Relaxed structures from a DFT study of these cases:
- the reaction HfH3* + F* + H2(g) → HfH4* + HF(g) at a top Hf atom (originally bonded to already come out onto the surface, 6.3 Å from its site, and has 6 F) on fluorinated monoclinic HfO2(-111), with 18.3 F per nm²
- the reaction HfH4* → Hf vacancy + HfH4(g) at a top Hf atom (originally bonded to already come out onto the surface, 6.3 Å from its site, and has 6 F) on fluorinated monoclinic HfO2(-111), with 18.3 F per nm²
- the reaction Hf* + 4 F* → Hf vacancy + HfF4(g) at a top Hf atom (originally bonded to already come out onto the surface, 6.3 Å from its site, and has 6 F) on fluorinated monoclinic HfO2(-111), with 18.3 F per nm²
- the reaction Hf* + 4 F* + 4 H2(g) → Hf vacancy + HfH4(g) + 4 HF(g) at a top Hf atom (originally bonded to already come out onto the surface, 6.3 Å from its site, and has 6 F) on fluorinated monoclinic HfO2(-111), with 18.3 F per nm²
- the reaction HfH3* + F* + SiH4(g) → HfH4* + SiH3F(g) at a top Hf atom (originally bonded to already come out onto the surface, 6.3 Å from its site, and has 6 F) on fluorinated monoclinic HfO2(-111), with 18.3 F per nm²
- the reaction Hf* + 4 F* + 4 SiH4(g) → Hf vacancy + HfH4(g) + 4 SiH3F(g) at a top Hf atom (originally bonded to already come out onto the surface, 6.3 Å from its site, and has 6 F) on fluorinated monoclinic HfO2(-111), with 18.3 F per nm²
- a top Hf atom (originally bonded to already come out onto the surface, 6.3 Å from its site, and has 6 F) carrying 3 H (the surface has 3 F fewer) on fluorinated monoclinic HfO2(-111), with 18.3 F per nm²
- a top Hf atom (originally bonded to already come out onto the surface, 6.3 Å from its site, and has 6 F) carrying 4 H (the surface has 4 F fewer) on fluorinated monoclinic HfO2(-111), with 18.3 F per nm²

They can include metastable forms and reference structures, such as a clean host or a free molecule. Learned potentials proposed many of the starting structures, and made any amorphous part.

A slab (F44H4Hf36O48), relaxed in r2SCAN+rVV10 with the first 48 atoms held:
132
Lattice="11.8704 0 0 -4.9449 11.0328 0 0 0 30" pbc="T T F"
F 9.338 1.95 6.002
F 3.736 5.632 6
F -1.868 9.308 6
F 6.496 1.331 6.55
F 0.893 5.012 6.549
F 7.156 8.689 6.55
F 2.478 2.904 6.79
F 8.741 6.584 6.793
F 3.136 10.257 6.793
F -0.059 2.375 6.91
F 6.208 6.051 6.912
F 0.603 9.726 6.913
F 7.902 3.656 7.112
F 2.297 7.333 7.113
F -3.308 11.009 7.113
F 10.588 0.273 7.436
F 4.982 3.952 7.436
F -0.624 7.63 7.437
O 4.238 0.622 7.831
Hf 9.644 2.478 7.787
O -1.368 4.301 7.831
Hf 4.039 6.155 7.787
O 4.898 7.978 7.832
Hf -1.566 9.832 7.787
Hf 6.326 0.195 8.047
Hf 0.721 3.875 8.045
Hf 6.986 7.552 8.046
Hf 3.796 2.488 8.232
Hf -1.809 6.166 8.234
Hf 4.457 9.844 8.233
F 8.348 0.873 8.5
F 2.743 4.551 8.499
F -2.862 8.229 8.502
Hf 0.484 0.349 8.714
Hf 6.749 4.027 8.713
Hf 1.143 7.705 8.713
F 1.806 2.053 8.871
O 5.873 2.157 8.941
F 8.072 5.729 8.873
O 0.267 5.835 8.941
F 2.467 9.407 8.875
O 6.533 9.512 8.942
O -0.677 2.062 9.205
O 5.588 5.74 9.205
O -0.017 9.419 9.206
O 8.494 3.226 9.455
O 2.889 6.904 9.455
O -2.716 10.583 9.456
O 3.806 2.907 10.171
O -1.797 6.597 10.183
O 4.476 10.268 10.17
O 6.6 0.187 10.467
O 1.002 3.891 10.492
O 7.268 7.567 10.508
O 0.213 0.248 10.82
O 6.473 3.934 10.813
O 0.877 7.604 10.819
Hf 5.511 1.963 11.076
Hf -0.125 5.664 11.122
Hf 6.169 9.328 11.099
O 4.218 0.414 11.277
Hf -0.279 2.316 11.3
O -1.398 4.098 11.26
Hf 5.978 5.993 11.312
O 4.863 7.775 11.271
Hf 0.362 9.658 11.286
Hf 8.524 3.467 11.493
Hf 2.931 7.143 11.502
O -1.588 9.046 11.521
Hf -2.682 10.839 11.527
O 9.647 1.68 11.554
O 4.018 5.356 11.552
Hf 8.348 0.128 11.711
Hf 2.734 3.781 11.716
Hf -2.843 7.482 11.756
O 1.758 1.852 12.008
O 8.038 5.531 11.984
O 2.425 9.202 11.997
O 7.244 1.89 12.298
O 1.625 5.586 12.376
O -3.962 9.267 12.378
O 4.44 2.84 12.624
O 5.071 10.201 12.636
O -1.146 6.559 12.687
O -0.192 2.667 13.339
O 6.019 6.272 13.351
O 0.373 9.826 13.351
O 8.863 3.685 13.549
O 2.658 0.076 13.603
O 3.241 7.35 13.627
F 0.101 0.131 13.893
O 2.409 3.603 13.877
F 6.437 3.747 13.871
O -3.259 7.289 13.915
O 3.013 10.982 13.864
Hf 7.772 5.415 14.08
Hf 2.131 9.113 14.082
Hf 1.459 1.77 14.172
F 5.538 1.215 14.333
F 6.142 8.602 14.32
F 0.8 7.375 14.391
F -0.079 5.058 14.517
Hf 4.492 3.257 14.553
Hf 2.059 5.582 14.632
Hf 5.054 10.673 14.568
Hf 7.595 1.987 14.73
Hf -1.295 6.971 14.716
Hf -3.728 9.342 14.744
O 9.654 1.544 14.872
Hf -1.399 3.387 14.938
O 4.104 5.133 14.919
O -1.686 8.927 14.968
Hf -0.742 10.682 15.007
Hf 4.891 6.998 15.075
H -2.374 5.366 15.187
F 3.302 1.843 15.409
F 3.899 9.156 15.356
H 0.278 2.364 15.619
F 6.639 5.807 15.697
F 1.069 9.677 15.698
H 8.43 3.447 15.778
F -3.164 11.017 15.793
F 5.903 2.912 15.97
F 2.836 6.98 15.955
F 6.345 10.271 16.015
F 1.728 4.626 16.237
F 7.52 0.894 16.277
F 8.001 8.229 16.265
F -0.686 6.721 16.496
H -1.217 3.648 16.729
F 5.265 7.547 16.833
F -0.669 11.028 16.857

A slab (F44H4Hf36O48), relaxed in r2SCAN+rVV10 with the first 48 atoms held:
132
Lattice="11.8704 0 0 -4.9449 11.0328 0 0 0 30" pbc="T T F"
F 9.338 1.95 6.002
F 3.736 5.632 6
F -1.868 9.308 6
F 6.496 1.331 6.55
F 0.893 5.012 6.549
F 7.156 8.689 6.55
F 2.478 2.904 6.79
F 8.741 6.584 6.793
F 3.136 10.257 6.793
F -0.059 2.375 6.91
F 6.208 6.051 6.912
F 0.603 9.726 6.913
F 7.902 3.656 7.112
F 2.297 7.333 7.113
F -3.308 11.009 7.113
F 10.588 0.273 7.436
F 4.982 3.952 7.436
F -0.624 7.63 7.437
O 4.238 0.622 7.831
Hf 9.644 2.478 7.787
O -1.368 4.301 7.831
Hf 4.039 6.155 7.787
O 4.898 7.978 7.832
Hf -1.566 9.832 7.787
Hf 6.326 0.195 8.047
Hf 0.721 3.875 8.045
Hf 6.986 7.552 8.046
Hf 3.796 2.488 8.232
Hf -1.809 6.166 8.234
Hf 4.457 9.844 8.233
F 8.348 0.873 8.5
F 2.743 4.551 8.499
F -2.862 8.229 8.502
Hf 0.484 0.349 8.714
Hf 6.749 4.027 8.713
Hf 1.143 7.705 8.713
F 1.806 2.053 8.871
O 5.873 2.157 8.941
F 8.072 5.729 8.873
O 0.267 5.835 8.941
F 2.467 9.407 8.875
O 6.533 9.512 8.942
O -0.677 2.062 9.205
O 5.588 5.74 9.205
O -0.017 9.419 9.206
O 8.494 3.226 9.455
O 2.889 6.904 9.455
O -2.716 10.583 9.456
O 3.81 2.91 10.174
O -1.802 6.581 10.177
O 4.472 10.271 10.176
O 6.596 0.187 10.474
O 0.994 3.874 10.482
O 7.277 7.538 10.52
O 0.217 0.257 10.82
O 6.48 3.941 10.799
O 0.875 7.609 10.815
Hf 5.5 1.961 11.086
Hf -0.1 5.649 11.093
Hf 6.167 9.328 11.104
O 4.214 0.415 11.286
Hf -0.282 2.314 11.309
O -1.403 4.092 11.283
Hf 5.988 5.985 11.339
O 4.881 7.772 11.268
Hf 0.369 9.658 11.304
Hf 8.514 3.45 11.423
O 9.642 1.685 11.533
O 4.041 5.363 11.549
Hf 2.932 7.147 11.514
O -1.582 9.036 11.541
Hf -2.683 10.828 11.529
Hf 8.342 0.131 11.727
Hf 2.744 3.811 11.725
Hf -2.853 7.477 11.749
O 1.766 1.857 12.009
O 2.428 9.209 12
O 8.063 5.468 12.062
O 7.256 1.91 12.271
O 1.645 5.579 12.318
O -3.964 9.271 12.348
O 4.467 2.879 12.646
O -1.15 6.528 12.64
O 5.097 10.232 12.648
O -0.225 2.63 13.362
O 6.034 6.258 13.383
O 0.402 9.888 13.362
F 8.915 3.59 13.515
O 2.659 0.053 13.624
O 3.339 7.404 13.597
O 2.401 3.637 13.856
F 6.529 3.715 13.95
O -3.244 7.312 13.875
O 3.02 10.984 13.894
F 0.173 0.108 13.967
F 0.859 7.39 13.967
Hf 1.49 1.8 14.124
Hf 2.165 9.09 14.1
Hf 7.819 5.443 14.175
H 0.044 4.929 14.338
F 6.167 8.612 14.341
F 5.518 1.213 14.356
Hf 4.492 3.286 14.579
Hf -1.147 6.865 14.603
Hf 5.104 10.683 14.585
Hf 1.905 5.565 14.791
Hf -3.676 9.259 14.78
O 9.631 1.556 14.874
Hf 7.53 1.854 14.896
O 4.041 5.142 14.999
Hf 4.864 6.985 15.029
O -1.607 8.792 15.026
Hf -0.756 10.607 15.024
Hf -1.316 3.375 15.07
O -2.214 5.298 15.163
F 3.256 1.882 15.4
F 3.924 9.195 15.376
H 0.354 2.37 15.625
H 8.378 3.373 15.721
F 6.633 5.795 15.73
F 1.035 9.501 15.707
F 2.721 7.086 15.896
F -2.914 10.781 15.911
F 5.871 2.868 16.03
F 0.232 6.48 16.037
F 6.398 10.29 16.044
F 1.751 4.404 16.281
F 7.972 8.142 16.282
F 7.502 0.773 16.422
F 4.529 0.179 16.785
F 5.178 7.502 16.817
H -1.173 3.163 16.863

A slab (F44H4Hf36O48), relaxed in r2SCAN+rVV10 with the first 48 atoms held:
132
Lattice="11.8704 0 0 -4.9449 11.0328 0 0 0 30" pbc="T T F"
F 9.338 1.95 6.002
F 3.736 5.632 6
F -1.868 9.308 6
F 6.496 1.331 6.55
F 0.893 5.012 6.549
F 7.156 8.689 6.55
F 2.478 2.904 6.79
F 8.741 6.584 6.793
F 3.136 10.257 6.793
F -0.059 2.375 6.91
F 6.208 6.051 6.912
F 0.603 9.726 6.913
F 7.902 3.656 7.112
F 2.297 7.333 7.113
F -3.308 11.009 7.113
F 10.588 0.273 7.436
F 4.982 3.952 7.436
F -0.624 7.63 7.437
O 4.238 0.622 7.831
Hf 9.644 2.478 7.787
O -1.368 4.301 7.831
Hf 4.039 6.155 7.787
O 4.898 7.978 7.832
Hf -1.566 9.832 7.787
Hf 6.326 0.195 8.047
Hf 0.721 3.875 8.045
Hf 6.986 7.552 8.046
Hf 3.796 2.488 8.232
Hf -1.809 6.166 8.234
Hf 4.457 9.844 8.233
F 8.348 0.873 8.5
F 2.743 4.551 8.499
F -2.862 8.229 8.502
Hf 0.484 0.349 8.714
Hf 6.749 4.027 8.713
Hf 1.143 7.705 8.713
F 1.806 2.053 8.871
O 5.873 2.157 8.941
F 8.072 5.729 8.873
O 0.267 5.835 8.941
F 2.467 9.407 8.875
O 6.533 9.512 8.942
O -0.677 2.062 9.205
O 5.588 5.74 9.205
O -0.017 9.419 9.206
O 8.494 3.226 9.455
O 2.889 6.904 9.455
O -2.716 10.583 9.456
O 3.806 2.907 10.171
O -1.797 6.597 10.183
O 4.476 10.268 10.17
O 6.6 0.187 10.467
O 1.003 3.891 10.492
O 7.268 7.567 10.507
O 0.213 0.248 10.82
O 6.473 3.934 10.813
O 0.877 7.604 10.819
Hf 5.511 1.963 11.076
Hf -0.125 5.665 11.122
Hf 6.169 9.328 11.099
O 4.219 0.414 11.277
Hf -0.279 2.316 11.3
O -1.398 4.099 11.26
Hf 5.979 5.993 11.313
O 4.863 7.775 11.271
Hf 0.362 9.658 11.286
Hf 8.524 3.468 11.494
Hf 2.931 7.143 11.502
O -1.587 9.046 11.522
Hf -2.683 10.838 11.527
O 9.647 1.681 11.554
O 4.018 5.355 11.552
Hf 8.348 0.128 11.711
Hf 2.734 3.781 11.717
Hf -2.844 7.483 11.756
O 1.758 1.852 12.009
O 8.038 5.532 11.985
O 2.424 9.202 11.997
O 7.244 1.891 12.299
O 1.625 5.587 12.376
O -3.962 9.266 12.375
O 4.441 2.84 12.625
O 5.07 10.2 12.635
O -1.147 6.559 12.687
O -0.191 2.668 13.339
O 6.019 6.272 13.352
O 0.374 9.826 13.352
O 8.865 3.686 13.547
O 2.66 0.074 13.603
O 3.242 7.35 13.626
F 0.1 0.131 13.889
O 2.409 3.604 13.877
F 6.437 3.747 13.871
O -3.259 7.289 13.918
O 3.013 10.982 13.864
Hf 7.773 5.414 14.082
Hf 2.133 9.112 14.082
Hf 1.459 1.769 14.174
F 5.539 1.217 14.332
F 6.144 8.603 14.321
F 0.799 7.376 14.389
F -0.079 5.058 14.515
Hf 4.491 3.258 14.553
Hf 2.058 5.583 14.631
Hf 5.053 10.675 14.566
Hf 7.595 1.989 14.728
Hf -1.295 6.973 14.715
Hf -3.73 9.343 14.749
O 9.653 1.546 14.872
Hf -1.396 3.388 14.937
O 4.102 5.136 14.92
O -1.688 8.928 14.977
Hf -0.74 10.682 15.003
Hf 4.89 6.999 15.074
H -2.372 5.367 15.189
F 3.303 1.844 15.408
F 3.901 9.155 15.354
H 0.279 2.364 15.619
F 6.638 5.809 15.697
F 1.071 9.677 15.698
H 8.424 3.455 15.773
F -3.172 11.029 15.788
F 5.899 2.914 15.971
F 2.831 6.985 15.953
F 6.343 10.273 16.014
F 1.728 4.627 16.236
F 7.518 0.899 16.276
F 7.996 8.233 16.271
F -0.683 6.714 16.493
H -1.206 3.63 16.729
F 5.258 7.543 16.835
F 4.276 0 16.853

A slab (F44H4Hf36O48), relaxed in r2SCAN+rVV10 with the first 48 atoms held:
132
Lattice="11.8704 0 0 -4.9449 11.0328 0 0 0 30" pbc="T T F"
F 9.338 1.95 6.002
F 3.736 5.632 6
F -1.868 9.308 6
F 6.496 1.331 6.55
F 0.893 5.012 6.549
F 7.156 8.689 6.55
F 2.478 2.904 6.79
F 8.741 6.584 6.793
F 3.136 10.257 6.793
F -0.059 2.375 6.91
F 6.208 6.051 6.912
F 0.603 9.726 6.913
F 7.902 3.656 7.112
F 2.297 7.333 7.113
F -3.308 11.009 7.113
F 10.588 0.273 7.436
F 4.982 3.952 7.436
F -0.624 7.63 7.437
O 4.238 0.622 7.831
Hf 9.644 2.478 7.787
O -1.368 4.301 7.831
Hf 4.039 6.155 7.787
O 4.898 7.978 7.832
Hf -1.566 9.832 7.787
Hf 6.326 0.195 8.047
Hf 0.721 3.875 8.045
Hf 6.986 7.552 8.046
Hf 3.796 2.488 8.232
Hf -1.809 6.166 8.234
Hf 4.457 9.844 8.233
F 8.348 0.873 8.5
F 2.743 4.551 8.499
F -2.862 8.229 8.502
Hf 0.484 0.349 8.714
Hf 6.749 4.027 8.713
Hf 1.143 7.705 8.713
F 1.806 2.053 8.871
O 5.873 2.157 8.941
F 8.072 5.729 8.873
O 0.267 5.835 8.941
F 2.467 9.407 8.875
O 6.533 9.512 8.942
O -0.677 2.062 9.205
O 5.588 5.74 9.205
O -0.017 9.419 9.206
O 8.494 3.226 9.455
O 2.889 6.904 9.455
O -2.716 10.583 9.456
O 3.784 2.898 10.196
O -1.79 6.566 10.17
O 4.471 10.282 10.176
O 6.588 0.204 10.488
O 1.006 3.85 10.526
O 7.266 7.57 10.474
O 0.218 0.265 10.797
O 6.477 3.932 10.818
O 0.87 7.605 10.822
Hf 5.464 1.994 11.118
Hf -0.068 5.645 11.117
Hf 6.131 9.332 11.101
Hf -0.293 2.303 11.24
O 4.871 7.776 11.224
O 4.2 0.413 11.291
O -1.373 4.084 11.33
Hf 5.969 5.99 11.29
Hf 0.381 9.669 11.308
O 9.639 1.701 11.539
Hf 8.537 3.5 11.517
O 4.026 5.352 11.517
Hf 2.925 7.139 11.525
O -1.584 9.033 11.544
Hf -2.666 10.822 11.463
Hf 8.359 0.108 11.738
Hf -2.862 7.448 11.693
Hf 2.785 3.793 11.833
O 8.015 5.554 11.985
O 2.408 9.228 11.981
O 1.766 1.8 12.055
O 7.225 1.886 12.298
O 1.667 5.579 12.335
O -3.982 9.286 12.312
O -1.191 6.527 12.618
O 4.469 2.853 12.728
O 5.149 10.259 12.67
O 5.93 6.199 13.339
F -0.19 2.472 13.355
O 0.42 9.955 13.374
O 3.414 7.539 13.526
O 8.637 3.682 13.594
O -2.325 10.908 13.617
O -3.249 7.313 13.853
O 3.04 10.987 13.902
O 2.299 3.571 13.982
F 0.784 7.428 13.973
Hf 1.523 1.639 14.135
Hf 7.624 5.381 14.11
Hf 2.164 9.081 14.106
F -0.105 4.956 14.282
F 9.702 1.627 14.415
Hf 7.643 2.083 14.429
F 6.188 8.638 14.414
Hf -3.505 9.31 14.429
O 0.198 0.012 14.501
Hf -1.231 6.797 14.587
F 5.656 1.271 14.691
O 6.429 3.751 14.673
Hf 5.116 10.698 14.678
Hf 4.47 3.372 14.824
Hf 1.773 5.502 14.923
O 3.89 5.267 14.964
Hf 4.808 7.054 15.027
O -1.56 8.77 15.026
Hf -0.662 10.614 15.076
F 3.34 1.581 15.185
F 9.317 5.519 15.449
F 3.89 9.199 15.404
F 6.7 6.27 15.707
F 2.509 7.239 15.75
F 1.112 9.661 15.751
H -2.857 10.659 15.885
F 0.95 1.868 16.124
F 0.079 6.506 16.093
H 10.611 0.809 16.348
F 7.902 1.631 16.268
H 7.731 9.165 16.286
H 5.855 9.892 16.357
F 1.717 4.46 16.478
F 4.64 3.099 16.693
Hf -4.585 10.999 16.828
F 4.862 7.389 16.898
F -0.693 10.904 16.952
F -4.54 10.917 18.699

A slab (F44H4Hf36O48), relaxed in r2SCAN+rVV10 with the first 48 atoms held:
132
Lattice="11.8704 0 0 -4.9449 11.0328 0 0 0 30" pbc="T T F"
F 9.338 1.95 6.002
F 3.736 5.632 6
F -1.868 9.308 6
F 6.496 1.331 6.55
F 0.893 5.012 6.549
F 7.156 8.689 6.55
F 2.478 2.904 6.79
F 8.741 6.584 6.793
F 3.136 10.257 6.793
F -0.059 2.375 6.91
F 6.208 6.051 6.912
F 0.603 9.726 6.913
F 7.902 3.656 7.112
F 2.297 7.333 7.113
F -3.308 11.009 7.113
F 10.588 0.273 7.436
F 4.982 3.952 7.436
F -0.624 7.63 7.437
O 4.238 0.622 7.831
Hf 9.644 2.478 7.787
O -1.368 4.301 7.831
Hf 4.039 6.155 7.787
O 4.898 7.978 7.832
Hf -1.566 9.832 7.787
Hf 6.326 0.195 8.047
Hf 0.721 3.875 8.045
Hf 6.986 7.552 8.046
Hf 3.796 2.488 8.232
Hf -1.809 6.166 8.234
Hf 4.457 9.844 8.233
F 8.348 0.873 8.5
F 2.743 4.551 8.499
F -2.862 8.229 8.502
Hf 0.484 0.349 8.714
Hf 6.749 4.027 8.713
Hf 1.143 7.705 8.713
F 1.806 2.053 8.871
O 5.873 2.157 8.941
F 8.072 5.729 8.873
O 0.267 5.835 8.941
F 2.467 9.407 8.875
O 6.533 9.512 8.942
O -0.677 2.062 9.205
O 5.588 5.74 9.205
O -0.017 9.419 9.206
O 8.494 3.226 9.455
O 2.889 6.904 9.455
O -2.716 10.583 9.456
O 3.783 2.902 10.209
O -1.784 6.59 10.166
O 4.481 10.297 10.154
O 6.577 0.216 10.481
O 1.016 3.84 10.53
O 7.275 7.549 10.466
O 0.225 0.274 10.792
O 6.477 3.936 10.819
O 0.869 7.618 10.815
Hf 5.461 2.004 11.135
Hf -0.066 5.648 11.111
Hf 6.141 9.32 11.072
Hf -0.284 2.307 11.238
O 4.878 7.765 11.184
O 4.19 0.419 11.312
O -1.378 4.091 11.279
Hf 5.977 5.989 11.298
Hf 0.384 9.67 11.3
Hf 8.54 3.503 11.507
Hf 2.932 7.142 11.522
Hf -2.675 10.832 11.482
O 9.649 1.698 11.565
O 4.047 5.347 11.56
O -1.575 9.052 11.586
Hf 8.352 0.122 11.688
Hf -2.859 7.455 11.698
Hf 2.774 3.804 11.854
O 8.028 5.541 12.001
O 2.422 9.229 11.965
O 1.746 1.805 12.109
O 7.229 1.911 12.314
O 1.674 5.597 12.282
O -3.978 9.277 12.265
O -1.182 6.53 12.621
O 5.115 10.196 12.616
O 4.458 2.823 12.759
F -0.252 2.591 13.314
O 5.978 6.262 13.353
O 0.504 10.027 13.353
O 3.481 7.583 13.518
O 8.719 3.646 13.576
O 8.064 0.025 13.816
O -3.254 7.336 13.848
O -2.337 10.924 13.761
O 2.298 3.624 14.007
F 0.829 7.49 13.955
Hf 7.66 5.364 14.119
Hf 2.223 9.099 14.095
O 0.171 0.074 14.216
Hf 1.421 1.673 14.178
F -0.053 4.997 14.297
Hf -3.555 9.324 14.431
Hf 7.753 2.091 14.462
H 9.852 1.69 14.553
O 6.453 3.723 14.601
Hf -1.193 6.852 14.578
F 6.204 8.745 14.636
Hf 5.118 10.746 14.58
Hf 4.474 3.36 14.829
F 5.748 1.284 14.853
O -1.513 8.812 14.942
O 3.92 5.262 15.01
Hf 4.83 7.046 15.037
Hf -0.608 10.639 15.013
Hf 1.784 5.467 15.06
F 3.251 1.618 15.275
F 9.345 5.563 15.407
F 3.939 9.274 15.416
F 6.713 6.225 15.715
F 2.56 7.262 15.735
F 1.176 9.721 15.739
F 0.348 2.195 15.843
H 8.598 0.917 15.952
H 8.57 3.034 15.988
F 0.141 6.541 16.091
H 10.704 0.32 16.327
F -3.774 9.582 16.3
Hf 10.182 2.198 16.635
F 1.814 4.436 16.611
F 4.769 3.081 16.686
F 4.893 7.427 16.895
F -0.931 10.761 16.87
F -1.118 3.972 17.02
F 9.704 1.668 18.358

A slab (F44H4Hf36O48), relaxed in r2SCAN+rVV10 with the first 48 atoms held:
132
Lattice="11.8704 0 0 -4.9449 11.0328 0 0 0 30" pbc="T T F"
F 9.338 1.95 6.002
F 3.736 5.632 6
F -1.868 9.308 6
F 6.496 1.331 6.55
F 0.893 5.012 6.549
F 7.156 8.689 6.55
F 2.478 2.904 6.79
F 8.741 6.584 6.793
F 3.136 10.257 6.793
F -0.059 2.375 6.91
F 6.208 6.051 6.912
F 0.603 9.726 6.913
F 7.902 3.656 7.112
F 2.297 7.333 7.113
F -3.308 11.009 7.113
F 10.588 0.273 7.436
F 4.982 3.952 7.436
F -0.624 7.63 7.437
O 4.238 0.622 7.831
Hf 9.644 2.478 7.787
O -1.368 4.301 7.831
Hf 4.039 6.155 7.787
O 4.898 7.978 7.832
Hf -1.566 9.832 7.787
Hf 6.326 0.195 8.047
Hf 0.721 3.875 8.045
Hf 6.986 7.552 8.046
Hf 3.796 2.488 8.232
Hf -1.809 6.166 8.234
Hf 4.457 9.844 8.233
F 8.348 0.873 8.5
F 2.743 4.551 8.499
F -2.862 8.229 8.502
Hf 0.484 0.349 8.714
Hf 6.749 4.027 8.713
Hf 1.143 7.705 8.713
F 1.806 2.053 8.871
O 5.873 2.157 8.941
F 8.072 5.729 8.873
O 0.267 5.835 8.941
F 2.467 9.407 8.875
O 6.533 9.512 8.942
O -0.677 2.062 9.205
O 5.588 5.74 9.205
O -0.017 9.419 9.206
O 8.494 3.226 9.455
O 2.889 6.904 9.455
O -2.716 10.583 9.456
O 3.783 2.901 10.209
O -1.784 6.59 10.166
O 4.481 10.297 10.154
O 6.577 0.215 10.481
O 1.016 3.841 10.53
O 7.275 7.549 10.465
O 0.225 0.274 10.791
O 6.477 3.936 10.819
O 0.87 7.618 10.815
Hf 5.461 2.004 11.135
Hf -0.066 5.648 11.111
Hf 6.141 9.32 11.072
Hf -0.284 2.307 11.238
O 4.878 7.765 11.185
O 4.191 0.419 11.313
O -1.377 4.091 11.279
Hf 5.976 5.989 11.298
Hf 0.385 9.67 11.3
Hf 8.54 3.503 11.507
Hf 2.933 7.142 11.522
Hf -2.676 10.832 11.482
O 9.649 1.698 11.565
O 4.046 5.347 11.559
O -1.575 9.052 11.586
Hf 8.352 0.122 11.688
Hf -2.859 7.455 11.698
Hf 2.774 3.804 11.854
O 8.028 5.541 12
O 2.422 9.229 11.966
O 1.746 1.805 12.109
O 7.229 1.911 12.314
O 1.674 5.597 12.283
O -3.978 9.277 12.265
O -1.181 6.53 12.62
O 5.116 10.198 12.616
O 4.458 2.823 12.759
F -0.253 2.589 13.314
O 5.978 6.26 13.353
O 0.504 10.025 13.353
O 3.481 7.584 13.518
O 8.718 3.646 13.576
O 8.064 0.025 13.817
O -3.255 7.336 13.847
O -2.336 10.924 13.761
O 2.297 3.623 14.006
F 0.83 7.488 13.954
Hf 7.659 5.363 14.118
Hf 2.223 9.099 14.096
O 0.172 0.072 14.219
Hf 1.421 1.673 14.178
F -0.054 4.996 14.297
Hf -3.554 9.323 14.432
Hf 7.753 2.091 14.462
H 9.851 1.689 14.554
O 6.453 3.722 14.601
Hf -1.194 6.851 14.578
F 6.203 8.743 14.634
Hf 5.118 10.744 14.58
Hf 4.473 3.36 14.829
F 5.747 1.284 14.852
O -1.514 8.812 14.941
O 3.919 5.262 15.009
Hf 4.83 7.046 15.038
Hf -0.608 10.639 15.013
Hf 1.784 5.469 15.057
F 3.251 1.618 15.275
F 9.344 5.563 15.406
F 3.939 9.274 15.417
F 6.713 6.225 15.714
F 2.56 7.263 15.734
F 1.175 9.721 15.74
F 0.347 2.195 15.843
H 8.593 0.919 15.955
H 8.571 3.036 15.986
F 0.14 6.542 16.091
H 10.704 0.32 16.327
F -3.778 9.574 16.301
Hf 10.181 2.198 16.636
F 1.814 4.44 16.609
F 4.769 3.081 16.685
F 4.893 7.424 16.895
F -0.934 10.76 16.869
F -1.119 3.972 17.019
F 9.702 1.67 18.359
